Relaxed structures from a DFT study of these cases:
- HfCl4 adsorbed on a full inhibitor layer of methanesulfonic acid (bound by MeSO3H + OH* → CH3SO3* + H2O; 4.2 per nm²) on amorphous HfO2 with 6.7 OH per nm²
- the reaction [CH3O3S]* + HfCl4 → Cl* + [CH3O3S]HfCl3* at a full inhibitor layer of methanesulfonic acid (bound by MeSO3H + OH* → CH3SO3* + H2O; 4.2 per nm²) on amorphous HfO2 with 6.7 OH per nm²
- the reaction HfCl4 → HfCl3* + Cl* at a full inhibitor layer of methanesulfonic acid (bound by MeSO3H + OH* → CH3SO3* + H2O; 4.2 per nm²) on amorphous HfO2 with 6.7 OH per nm²
- the reaction O-H* + HfCl4 → O-HfCl3* + HCl at a full inhibitor layer of methanesulfonic acid (bound by MeSO3H + OH* → CH3SO3* + H2O; 4.2 per nm²) on amorphous HfO2 with 6.7 OH per nm²
- HfCl4 adsorbed on a full inhibitor layer of methanesulfonic acid (bound by MeSO3H + OH* → CH3SO3* + H2O; 4.2 per nm²), less one molecule per cell, on amorphous HfO2 with 6.7 OH per nm²
- the reaction O-H* + HfCl4 → O-HfCl3* + HCl at a full inhibitor layer of methanesulfonic acid (bound by MeSO3H + OH* → CH3SO3* + H2O; 4.2 per nm²), less one molecule per cell, on amorphous HfO2 with 6.7 OH per nm²
- the reaction HfCl4 → HfCl3* + Cl* at a full inhibitor layer of methanesulfonic acid (bound by MeSO3H + OH* → CH3SO3* + H2O; 4.2 per nm²), less one molecule per cell, on amorphous HfO2 with 6.7 OH per nm²
- the reaction [CH3O3S]* + HfCl4 → Cl* + [CH3O3S]HfCl3* at a full inhibitor layer of methanesulfonic acid (bound by MeSO3H + OH* → CH3SO3* + H2O; 4.2 per nm²), less one molecule per cell, on amorphous HfO2 with 6.7 OH per nm²

They can include metastable forms and reference structures, such as a clean host or a free molecule. Learned potentials proposed many of the starting structures, and made any amorphous part.

A slab (C5Cl4H24Hf29O73S5), relaxed in r2SCAN+rVV10 with the first 49 atoms held:
140
Lattice="11.0452 0 0 -0.3012 10.8186 0 0 0 32.5" pbc="T T F"
H 3.936 6.808 6
O 4.147 7.473 6.655
H 0.503 1.544 7.021
H 2.618 3.776 7.005
O 1.034 0.885 7.479
O 1.971 3.436 7.627
H 6.892 8.544 7.691
O 1.544 9.102 7.869
O 9.528 8.735 8.066
Hf 3.057 7.979 8.209
H 4.377 10.627 8.22
O 2.018 6.307 8.3
O 4.565 9.685 8.312
O 6.901 8.257 8.61
Hf -0.088 9.996 8.559
O 10.165 4.413 8.75
Hf 2.333 1.742 8.914
O 4.261 1.958 8.916
Hf 1.026 4.792 8.981
H 6.879 6.044 8.958
O 9.872 0.572 9.287
O 6.962 5.309 9.578
O 7.571 2.533 9.751
Hf 8.725 8.243 9.782
O 1.72 0.124 9.932
Hf 5.617 9.168 10.042
O 1.548 3.061 10.13
Hf 8.717 4.309 10.109
O 3.958 7.954 10.117
Hf 5.618 2.347 10.356
O 9.403 6.454 10.389
O 10.53 9.066 10.431
O 5.564 0.263 10.567
Hf 8.797 1.012 10.78
O 7.66 9.826 10.836
O 0.983 5.385 10.872
O 5.046 4.194 10.951
O 6.887 7.56 10.973
O 9.74 2.813 11.216
Hf 6.206 5.764 11.69
O 1.466 8.172 11.661
Hf 0.733 10.249 11.7
Hf -0.152 6.857 11.828
Hf 0.517 3.438 11.92
O 7.726 4.499 11.956
O 4.279 2.079 12.061
O 6.846 1.814 12.203
Hf 3.387 7.977 12.179
O 5.192 9.052 12.168
O 9.971 0.204 12.228
O 4.154 6.112 12.342
O 1.038 1.504 12.396
O 2.816 10.167 12.538
Hf 3.969 3.989 12.625
O 10.354 5.032 12.675
O 9.364 8.076 12.707
Hf 5.212 0.378 12.779
Hf 7.334 8.67 12.75
O 2.127 3.921 13.339
O 6.724 6.828 13.462
O 6.678 10.41 13.53
O 0.396 9.882 13.64
Hf 7.321 3.079 13.682
O 5.564 4.154 13.683
Hf 10.74 1.08 13.96
O 0.429 6.98 13.953
O 2.918 8.115 14.24
O 8.792 1.716 14.312
O -0.009 3.092 14.278
O 4.126 0.504 14.581
Hf 2.237 10.091 14.578
O 8.102 4.666 14.742
Hf 10.099 4.97 14.668
Hf 10.065 8.49 14.658
O 6.295 1.653 14.757
O 7.933 8.721 14.811
H 5.486 5.086 14.945
Hf 7.908 0.117 15.233
O 1.28 0.902 15.344
O 9.66 10.488 15.335
Hf 1.855 3.503 15.378
Hf 7.392 6.625 15.41
O 9.42 6.728 15.417
Hf 1.84 6.91 15.536
O 0.732 5.154 15.734
O 3.08 5.238 15.747
O 5.643 5.583 15.796
O 0.827 8.865 15.846
O 3.65 2.839 16.158
O 5.194 9.829 16.19
Hf 5.082 1.333 16.34
O 3.961 7.794 16.735
O 9.743 3.775 16.81
O 6.399 7.881 16.825
O 7.158 0.774 16.957
O 5.948 3.183 16.965
S 5.131 8.602 17.023
Hf 0.085 10.517 17.007
O 10.196 1.437 17.159
Hf 4.429 4.593 17.176
Cl 2.631 10.53 17.232
O 0.977 2.978 17.272
O 7.951 5.847 17.388
S 10.562 2.832 17.548
H 6.745 3.125 17.513
O 1.407 7.08 17.598
Cl 9.461 8.795 17.565
H 7.451 0.624 17.948
O 4.952 1.227 18.501
O 5.816 5.6 18.534
O 3.218 5.798 18.537
S 7.297 5.443 18.64
C 5.166 9.003 18.723
S 1.86 6.323 18.801
O 3.96 3.393 18.925
H 6.083 9.57 18.938
H 4.3 9.612 18.967
O 7.67 4.118 19.066
O 0.915 5.349 19.25
H 5.147 8.045 19.242
C 10.327 2.935 19.268
Cl 0.324 10.651 19.362
S 4.283 2.072 19.535
H 9.44 2.336 19.495
H 10.216 3.979 19.531
H 7.601 7.611 19.52
Cl 7.948 0.348 19.674
H 0.172 2.499 19.72
H 2.696 8.334 19.685
C 7.82 6.598 19.854
H 8.897 6.47 19.953
C 2.038 7.548 20.043
O 3.152 1.444 20.14
H 1.049 7.962 20.229
H 6.339 2.896 20.315
C 5.49 2.388 20.764
H 7.314 6.356 20.787
H 2.435 7.063 20.932
H 5.814 1.428 21.16
H 5 2.996 21.524

A slab (C5Cl4H24Hf29O73S5), relaxed in r2SCAN+rVV10 with the first 49 atoms held:
140
Lattice="11.0452 0 0 -0.3012 10.8186 0 0 0 32.5" pbc="T T F"
H 3.936 6.808 6
O 4.147 7.473 6.655
H 0.503 1.544 7.021
H 2.618 3.776 7.005
O 1.034 0.885 7.479
O 1.971 3.436 7.627
H 6.892 8.544 7.691
O 1.544 9.102 7.869
O 9.528 8.735 8.066
Hf 3.057 7.979 8.209
H 4.377 10.627 8.22
O 2.018 6.307 8.3
O 4.565 9.685 8.312
O 6.901 8.257 8.61
Hf -0.088 9.996 8.559
O 10.165 4.413 8.75
Hf 2.333 1.742 8.914
O 4.261 1.958 8.916
Hf 1.026 4.792 8.981
H 6.879 6.044 8.958
O 9.872 0.572 9.287
O 6.962 5.309 9.578
O 7.571 2.533 9.751
Hf 8.725 8.243 9.782
O 1.72 0.124 9.932
Hf 5.617 9.168 10.042
O 1.548 3.061 10.13
Hf 8.717 4.309 10.109
O 3.958 7.954 10.117
Hf 5.618 2.347 10.356
O 9.403 6.454 10.389
O 10.53 9.066 10.431
O 5.564 0.263 10.567
Hf 8.797 1.012 10.78
O 7.66 9.826 10.836
O 0.983 5.385 10.872
O 5.046 4.194 10.951
O 6.887 7.56 10.973
O 9.74 2.813 11.216
Hf 6.206 5.764 11.69
O 1.466 8.172 11.661
Hf 0.733 10.249 11.7
Hf -0.152 6.857 11.828
Hf 0.517 3.438 11.92
O 7.726 4.499 11.956
O 4.279 2.079 12.061
O 6.846 1.814 12.203
Hf 3.387 7.977 12.179
O 5.192 9.052 12.168
O 9.993 0.158 12.229
O 1.005 1.471 12.299
O 4.167 6.106 12.335
O 10.307 5.031 12.62
O 2.854 10.179 12.603
Hf 5.179 0.312 12.702
Hf 3.981 3.998 12.664
O 9.377 8.09 12.765
Hf 7.365 8.723 12.765
O 2.116 3.832 13.295
O 6.726 6.895 13.441
Hf 7.435 3.124 13.622
O 6.677 10.467 13.597
O 5.628 4.135 13.669
O 0.468 9.86 13.684
O 0.389 6.846 13.893
Hf 10.816 1.051 13.955
O -0.052 3.123 14.138
O 8.863 1.739 14.168
O 2.98 8.05 14.196
O 8.134 4.839 14.6
Hf 10.163 5.064 14.644
O 4.39 0.361 14.652
Hf 10.15 8.561 14.709
Hf 2.265 10.108 14.684
H 5.605 5.129 14.816
O 1.683 1.139 14.943
O 7.92 8.726 14.882
O 6.594 1.898 15.143
Hf 7.993 0.216 15.247
Hf 1.77 3.309 15.295
O 3.169 5.154 15.328
Hf 7.462 6.689 15.33
O 9.659 10.489 15.289
Hf 1.863 6.821 15.352
O 9.481 6.807 15.592
O 5.716 5.623 15.691
O 0.766 5.058 15.801
O 0.875 8.566 15.823
O 3.66 2.794 15.994
Hf 5.074 1.374 16.307
O 9.465 3.865 16.504
O 0.279 2.327 16.742
O 3.171 9.847 16.68
O 6.242 10.675 16.744
Hf 4.343 4.615 16.855
O 9.008 1.549 17.075
O 3.078 7.437 17.056
O 6.629 7.703 17.146
H 6.069 9.807 17.14
S 9.953 2.671 17.193
O 5.799 3.188 17.309
H 6.721 3.473 17.254
O 7.695 5.672 17.714
S 3.217 8.769 17.726
H 0.939 8.944 18.103
S 6.649 6.59 18.153
O 4.307 1.178 18.316
O 5.331 5.944 18.305
Cl 2.481 4.424 18.362
O 4.414 8.871 18.509
C 1.813 8.949 18.752
C 10.085 3.057 18.894
H 10.806 3.869 18.983
H 9.104 3.363 19.251
H 1.935 9.884 19.296
H 10.438 2.172 19.42
H 1.817 8.096 19.434
H 6.842 1.291 19.48
H 7.94 7.857 19.608
H 5.892 10.437 19.62
C 7.01 7.3 19.706
S 4.519 1.202 19.791
C 6.167 0.629 20.021
H 6.168 7.941 19.963
O 4.49 2.617 20.263
H 7.107 6.483 20.419
O 3.595 0.357 20.481
Cl 7.193 3.909 20.81
O 1.957 6.051 20.963
H 6.378 0.64 21.088
O 4.419 5.693 21.078
S 3.086 5.73 21.772
Hf 5.106 3.779 21.986
O 3.062 4.369 22.423
H 3.281 7.9 22.586
C 3.19 6.923 23.06
Cl 5.036 1.774 23.218
H 2.262 6.863 23.625
H 4.052 6.701 23.685
Cl 6.006 5.006 23.809

A slab (C5H24Hf28O73S5), relaxed in r2SCAN+rVV10 with the first 49 atoms held:
135
Lattice="11.0452 0 0 -0.3012 10.8186 0 0 0 30" pbc="T T F"
H 3.936 6.808 6
O 4.147 7.473 6.655
H 0.503 1.544 7.021
H 2.618 3.776 7.005
O 1.034 0.885 7.479
O 1.971 3.436 7.627
H 6.892 8.544 7.691
O 1.544 9.102 7.87
O 9.528 8.735 8.066
Hf 3.057 7.979 8.209
H 4.377 10.627 8.22
O 2.018 6.307 8.3
O 4.565 9.685 8.312
O 6.901 8.257 8.61
Hf -0.088 9.996 8.559
O 10.165 4.413 8.75
Hf 2.333 1.742 8.914
O 4.261 1.958 8.916
Hf 1.026 4.792 8.981
H 6.879 6.044 8.958
O 9.872 0.572 9.287
O 6.962 5.309 9.578
O 7.571 2.533 9.751
Hf 8.725 8.243 9.782
O 1.72 0.124 9.932
Hf 5.617 9.168 10.042
O 1.548 3.061 10.13
Hf 8.717 4.309 10.109
O 3.958 7.954 10.117
Hf 5.618 2.347 10.356
O 9.403 6.454 10.389
O 10.53 9.066 10.431
O 5.564 0.263 10.567
Hf 8.797 1.012 10.78
O 7.66 9.826 10.836
O 0.983 5.385 10.872
O 5.046 4.194 10.951
O 6.887 7.56 10.973
O 9.74 2.813 11.216
Hf 6.206 5.764 11.69
O 1.466 8.172 11.661
Hf 0.733 10.249 11.7
Hf -0.152 6.857 11.828
Hf 0.517 3.438 11.92
O 7.726 4.499 11.956
O 4.279 2.079 12.061
O 6.846 1.814 12.203
Hf 3.387 7.977 12.179
O 5.192 9.052 12.168
O 10.006 0.162 12.206
O 1.012 1.487 12.3
O 4.17 6.103 12.328
O 10.325 5.048 12.634
O 2.843 10.165 12.573
Hf 5.204 0.324 12.687
Hf 3.992 3.997 12.662
O 9.38 8.081 12.793
Hf 7.361 8.705 12.778
O 2.141 3.842 13.344
O 6.699 6.877 13.451
Hf 7.426 3.119 13.614
O 6.688 10.449 13.58
O 5.609 4.133 13.704
O 0.452 9.868 13.667
Hf 10.803 1.05 13.941
O 0.4 6.856 13.978
O 8.854 1.736 14.123
O -0.072 3.12 14.145
O 2.948 8.05 14.217
O 4.336 0.483 14.543
O 8.145 4.82 14.633
Hf 2.262 10.108 14.633
Hf 10.189 5.082 14.655
Hf 10.165 8.555 14.738
O 7.89 8.694 14.915
O 1.641 1.148 14.957
H 5.586 5.09 14.993
O 6.562 1.859 15.051
Hf 7.988 0.223 15.237
Hf 1.758 3.28 15.301
Hf 7.456 6.65 15.331
O 9.645 10.481 15.264
Hf 1.853 6.859 15.536
O 3.204 5.23 15.552
O 9.472 6.796 15.625
O 0.776 5 15.788
O 0.934 8.713 15.819
O 5.768 5.546 15.868
Hf 5.036 1.358 16.257
O 3.53 2.774 16.253
O 3.42 10.143 16.575
H 6.752 3.426 16.737
O 9.447 3.917 16.653
O 6.253 10.732 16.726
O 0.226 2.334 16.829
O 8.924 1.552 16.907
O 3.376 7.771 16.989
O 5.904 3.163 17.11
Hf 4.325 4.556 17.072
S 9.874 2.639 17.218
H 6.053 10.01 17.341
O 7.104 7.22 17.414
S 3.495 9.078 17.646
O 1.134 6.811 17.749
H 1.221 9.36 18.034
O 2.432 4.804 18.097
O 4.548 1.171 18.36
O 4.701 9.177 18.429
O 5.252 5.99 18.451
S 6.697 6.343 18.555
C 2.111 9.484 18.65
O 7.549 5.202 18.728
S 1.475 5.756 18.719
H 2.279 10.521 18.941
C 9.822 2.704 18.972
O 4.27 3.46 19.13
H 6.854 2.449 19.245
H 8.927 3.261 19.243
H 9.779 1.676 19.321
H 10.7 3.229 19.33
O 0.335 5.129 19.316
S 4.574 2.081 19.544
H 2.09 8.846 19.524
H 3.305 6.94 19.669
H 6.157 8.235 19.825
C 6.811 7.378 19.968
C 6.256 2.078 20.074
C 2.42 6.436 20.051
H 7.854 7.675 20.06
H 6.525 1.056 20.336
O 3.748 1.586 20.606
H 1.783 7.096 20.635
H 2.718 5.577 20.651
H 6.507 6.783 20.827
H 6.34 2.735 20.937

A slab (C5H24Hf28O73S5), relaxed in r2SCAN+rVV10 with the first 49 atoms held:
135
Lattice="11.0452 0 0 -0.3012 10.8186 0 0 0 30" pbc="T T F"
H 3.936 6.808 6
O 4.147 7.473 6.655
H 0.503 1.544 7.021
H 2.618 3.776 7.005
O 1.034 0.885 7.479
O 1.971 3.436 7.627
H 6.892 8.544 7.691
O 1.544 9.102 7.87
O 9.528 8.735 8.066
Hf 3.057 7.979 8.209
H 4.377 10.627 8.22
O 2.018 6.307 8.3
O 4.565 9.685 8.312
O 6.901 8.257 8.61
Hf -0.088 9.996 8.559
O 10.165 4.413 8.75
Hf 2.333 1.742 8.914
O 4.261 1.958 8.916
Hf 1.026 4.792 8.981
H 6.879 6.044 8.958
O 9.872 0.572 9.287
O 6.962 5.309 9.578
O 7.571 2.533 9.751
Hf 8.725 8.243 9.782
O 1.72 0.124 9.932
Hf 5.617 9.168 10.042
O 1.548 3.061 10.13
Hf 8.717 4.309 10.109
O 3.958 7.954 10.117
Hf 5.618 2.347 10.356
O 9.403 6.454 10.389
O 10.53 9.066 10.431
O 5.564 0.263 10.567
Hf 8.797 1.012 10.78
O 7.66 9.826 10.836
O 0.983 5.385 10.872
O 5.046 4.194 10.951
O 6.887 7.56 10.973
O 9.74 2.813 11.216
Hf 6.206 5.764 11.69
O 1.466 8.172 11.661
Hf 0.733 10.249 11.7
Hf -0.152 6.857 11.828
Hf 0.517 3.438 11.92
O 7.726 4.499 11.956
O 4.279 2.079 12.061
O 6.846 1.814 12.203
Hf 3.387 7.977 12.179
O 5.192 9.052 12.168
O 10.005 0.162 12.205
O 1.011 1.487 12.3
O 4.171 6.104 12.328
O 10.324 5.048 12.632
O 2.843 10.165 12.571
Hf 5.205 0.323 12.687
Hf 3.992 3.996 12.662
O 9.379 8.081 12.794
Hf 7.36 8.703 12.779
O 2.141 3.844 13.343
O 6.698 6.876 13.451
Hf 7.426 3.119 13.614
O 6.689 10.449 13.582
O 5.61 4.134 13.704
O 0.451 9.867 13.667
Hf 10.802 1.05 13.941
O 0.399 6.856 13.978
O 8.854 1.737 14.126
O -0.072 3.121 14.143
O 2.947 8.05 14.217
O 4.336 0.483 14.541
O 8.147 4.82 14.63
Hf 2.261 10.106 14.631
Hf 10.19 5.082 14.653
Hf 10.164 8.553 14.739
O 7.889 8.692 14.916
O 1.642 1.147 14.954
H 5.592 5.078 14.994
O 6.562 1.86 15.053
Hf 7.987 0.225 15.238
Hf 1.756 3.279 15.301
Hf 7.456 6.648 15.332
O 9.644 10.48 15.261
Hf 1.854 6.858 15.539
O 3.206 5.236 15.555
O 9.472 6.795 15.626
O 0.776 5.001 15.79
O 0.933 8.713 15.818
O 5.774 5.535 15.87
O 3.53 2.777 16.247
Hf 5.033 1.355 16.258
O 3.422 10.143 16.571
O 9.443 3.911 16.652
O 6.25 10.734 16.73
O 0.231 2.338 16.82
H 6.752 3.417 16.76
O 8.934 1.544 16.914
O 3.378 7.773 16.989
O 5.901 3.153 17.125
Hf 4.326 4.555 17.074
S 9.879 2.636 17.216
H 6.052 10.011 17.343
O 7.105 7.216 17.415
S 3.492 9.081 17.645
O 1.137 6.82 17.755
H 1.218 9.365 18.019
O 2.432 4.812 18.101
O 4.514 1.167 18.353
O 4.695 9.181 18.433
O 5.259 5.981 18.454
S 6.704 6.337 18.556
C 2.103 9.488 18.64
O 7.559 5.199 18.728
S 1.494 5.777 18.732
H 2.271 10.525 18.933
C 9.851 2.71 18.966
O 4.254 3.458 19.129
H 9.968 1.691 19.328
H 6.804 2.387 19.325
H 8.893 3.137 19.255
H 10.656 3.357 19.295
O 0.363 5.167 19.363
S 4.51 2.07 19.542
H 2.075 8.85 19.514
H 3.341 6.975 19.643
H 6.149 8.222 19.831
C 2.469 6.462 20.042
C 6.816 7.375 19.968
H 7.856 7.688 20.049
C 6.171 2.028 20.132
H 6.408 1.001 20.401
O 3.63 1.586 20.567
H 2.787 5.601 20.629
H 1.839 7.112 20.645
H 6.53 6.776 20.83
H 6.239 2.682 21

A slab (C4Cl4H22Hf29O71S4), relaxed in r2SCAN+rVV10 with the first 49 atoms held:
134
Lattice="11.0452 0 0 -0.3012 10.8186 0 0 0 30" pbc="T T F"
H 3.936 6.808 6
O 4.147 7.473 6.655
H 0.503 1.544 7.021
H 2.618 3.776 7.005
O 1.034 0.885 7.479
O 1.971 3.436 7.627
H 6.892 8.544 7.691
O 1.544 9.102 7.87
O 9.528 8.735 8.066
Hf 3.057 7.979 8.209
H 4.377 10.627 8.22
O 2.018 6.307 8.3
O 4.565 9.685 8.312
O 6.901 8.257 8.61
Hf -0.088 9.996 8.559
O 10.165 4.413 8.75
Hf 2.333 1.742 8.914
O 4.261 1.958 8.916
Hf 1.026 4.792 8.981
H 6.879 6.044 8.958
O 9.872 0.572 9.287
O 6.962 5.309 9.578
O 7.571 2.533 9.751
Hf 8.725 8.243 9.782
O 1.72 0.124 9.932
Hf 5.617 9.168 10.042
O 1.548 3.061 10.13
Hf 8.717 4.309 10.109
O 3.958 7.954 10.117
Hf 5.618 2.347 10.356
O 9.403 6.454 10.389
O 10.53 9.066 10.431
O 5.564 0.263 10.567
Hf 8.797 1.012 10.78
O 7.66 9.826 10.836
O 0.983 5.385 10.872
O 5.046 4.194 10.951
O 6.887 7.56 10.973
O 9.74 2.813 11.216
Hf 6.206 5.764 11.69
O 1.466 8.172 11.661
Hf 0.733 10.249 11.7
Hf -0.152 6.857 11.828
Hf 0.517 3.438 11.92
O 7.726 4.499 11.956
O 4.279 2.079 12.061
O 6.846 1.814 12.203
Hf 3.387 7.977 12.179
O 5.192 9.052 12.168
O 9.985 0.168 12.221
O 1.014 1.477 12.333
O 4.143 6.114 12.353
O 2.828 10.189 12.566
Hf 5.191 0.315 12.663
O 10.348 5.038 12.652
Hf 4.039 3.96 12.789
O 9.364 8.093 12.776
Hf 7.345 8.72 12.799
O 2.1 3.958 13.254
Hf 7.497 3.197 13.538
O 5.816 4.38 13.533
O 6.706 6.903 13.467
O 6.648 10.482 13.642
O 0.413 9.884 13.671
Hf 10.763 1.033 13.94
O 0.376 6.878 13.96
O 8.84 1.751 14.124
O -0.039 3.096 14.164
O 2.9 8.114 14.204
O 4.338 0.39 14.597
O 8.306 4.837 14.555
Hf 2.233 10.053 14.627
Hf 10.319 5.089 14.677
Hf 10.091 8.579 14.721
O 7.913 8.67 14.9
O 1.669 1.109 14.993
O 3.966 3.273 14.965
H 5.868 4.803 14.967
O 6.521 2.113 15.074
Hf 1.825 3.135 15.186
Hf 7.94 0.328 15.266
Hf 7.52 6.583 15.301
O 9.582 10.517 15.295
Hf 1.791 6.969 15.52
O 1.06 4.992 15.723
O 9.527 6.794 15.65
O 0.851 8.756 15.81
O 6.053 5.16 15.91
O 3.527 6.074 15.853
Hf 4.894 1.646 16.018
O 6.371 0.114 16.617
O 9.621 4.016 16.617
O 3.2 9.751 16.599
O 0.215 2.256 16.826
O 8.858 1.709 16.907
Hf 4.299 4.756 16.931
O 2.998 2.934 17.007
S 9.905 2.708 17.209
O 7.047 7.272 17.295
H 6.229 10.791 17.566
O 1.668 7.122 17.723
O 5.472 2.906 17.84
H 2.586 2.78 17.881
H 6.41 3.16 17.876
H 1.441 0.248 17.991
S 3.252 10.074 18.027
O 4.17 0.66 18.091
O 2.862 5.145 18.445
O 5.328 5.933 18.385
H 1.108 9.323 18.394
S 6.75 6.385 18.462
O 7.676 5.3 18.606
C 1.603 10.275 18.584
S 1.769 6.09 18.79
O 3.984 9.14 18.818
C 9.878 2.869 18.952
O 0.527 5.445 19.083
H 8.91 3.28 19.236
H 10.679 3.548 19.232
H 10.011 1.874 19.371
Cl 7.109 0.692 19.512
H 1.635 10.54 19.64
H 6.074 8.254 19.697
Hf 4.978 1.818 19.85
C 6.791 7.449 19.854
H 7.805 7.837 19.936
Cl 2.663 2.559 20.01
H 3.292 7.376 20.029
C 2.339 6.9 20.24
H 1.593 7.633 20.541
H 6.535 6.847 20.724
Cl 5.859 3.653 21.004
H 2.437 6.124 20.997
Cl 4.49 0.234 21.52

A slab (C4Cl4H22Hf29O71S4), relaxed in r2SCAN+rVV10 with the first 49 atoms held:
134
Lattice="11.0452 0 0 -0.3012 10.8186 0 0 0 30" pbc="T T F"
H 3.936 6.808 6
O 4.147 7.473 6.655
H 0.503 1.544 7.021
H 2.618 3.776 7.005
O 1.034 0.885 7.479
O 1.971 3.436 7.627
H 6.892 8.544 7.691
O 1.544 9.102 7.87
O 9.528 8.735 8.066
Hf 3.057 7.979 8.209
H 4.377 10.627 8.22
O 2.018 6.307 8.3
O 4.565 9.685 8.312
O 6.901 8.257 8.61
Hf -0.088 9.996 8.559
O 10.165 4.413 8.75
Hf 2.333 1.742 8.914
O 4.261 1.958 8.916
Hf 1.026 4.792 8.981
H 6.879 6.044 8.958
O 9.872 0.572 9.287
O 6.962 5.309 9.578
O 7.571 2.533 9.751
Hf 8.725 8.243 9.782
O 1.72 0.124 9.932
Hf 5.617 9.168 10.042
O 1.548 3.061 10.13
Hf 8.717 4.309 10.109
O 3.958 7.954 10.117
Hf 5.618 2.347 10.356
O 9.403 6.454 10.389
O 10.53 9.066 10.431
O 5.564 0.263 10.567
Hf 8.797 1.012 10.78
O 7.66 9.826 10.836
O 0.983 5.385 10.872
O 5.046 4.194 10.951
O 6.887 7.56 10.973
O 9.74 2.813 11.216
Hf 6.206 5.764 11.69
O 1.466 8.172 11.661
Hf 0.733 10.249 11.7
Hf -0.152 6.857 11.828
Hf 0.517 3.438 11.92
O 7.726 4.499 11.956
O 4.279 2.079 12.061
O 6.846 1.814 12.203
Hf 3.387 7.977 12.179
O 5.192 9.052 12.168
O 9.964 0.164 12.232
O 0.989 1.475 12.311
O 4.141 6.116 12.355
O 2.802 10.179 12.549
Hf 5.216 0.316 12.649
O 10.351 5.054 12.656
Hf 4.034 3.955 12.787
O 9.376 8.094 12.794
Hf 7.354 8.72 12.802
O 2.096 3.964 13.252
O 5.806 4.379 13.538
O 6.707 6.904 13.469
Hf 7.482 3.194 13.55
O 6.665 10.476 13.643
O 0.405 9.877 13.678
Hf 10.746 1.037 13.939
O 0.39 6.893 13.983
O -0.053 3.104 14.147
O 8.824 1.757 14.153
O 2.946 8.133 14.243
O 4.364 0.339 14.526
O 8.301 4.838 14.555
Hf 2.228 10.073 14.624
Hf 10.314 5.093 14.68
Hf 10.097 8.583 14.735
O 1.652 1.138 14.917
O 7.922 8.663 14.9
O 6.478 2.076 15.047
O 3.949 3.233 14.95
H 5.866 4.787 14.988
Hf 1.814 3.138 15.181
Hf 7.916 0.334 15.287
Hf 7.515 6.582 15.302
O 9.571 10.517 15.304
Hf 1.813 6.954 15.527
O 1.04 4.98 15.724
O 9.525 6.799 15.659
O 0.941 8.785 15.843
O 6.062 5.134 15.929
O 3.512 5.989 15.865
Hf 4.826 1.601 15.982
O 9.603 4.006 16.62
O 6.333 0.127 16.667
O 3.058 10.672 16.697
O 0.174 2.22 16.795
O 8.809 1.709 16.917
O 3.001 2.873 17.013
Hf 4.326 4.707 16.967
S 9.88 2.693 17.203
O 6.975 7.318 17.252
H 6.523 0.046 17.618
O 1.544 6.998 17.709
O 5.422 2.78 17.836
H 6.384 2.915 17.848
H 2.605 2.723 17.894
O 3.757 8.796 18.108
S 3.191 10.107 18.08
H 1.002 9.396 18.187
O 5.357 5.895 18.391
O 2.873 5.11 18.453
S 6.735 6.469 18.461
H 1.475 0.323 18.599
O 7.754 5.488 18.676
C 1.573 10.138 18.747
O 4.305 0.292 18.803
S 1.747 6.016 18.802
C 9.876 2.848 18.945
H 8.933 3.308 19.238
H 10.711 3.484 19.223
O 0.556 5.322 19.18
H 9.958 1.846 19.362
Cl 7.201 0.779 19.611
H 5.881 8.345 19.562
C 6.651 7.609 19.789
H 1.642 9.904 19.808
H 3.222 7.461 19.917
H 7.626 8.084 19.879
Hf 5.054 1.831 20.08
Cl 2.722 2.523 20.076
C 2.335 6.902 20.201
H 1.537 7.556 20.547
H 6.412 7.042 20.687
Cl 5.907 3.833 20.953
H 2.563 6.154 20.959
Cl 4.776 0.572 22.031
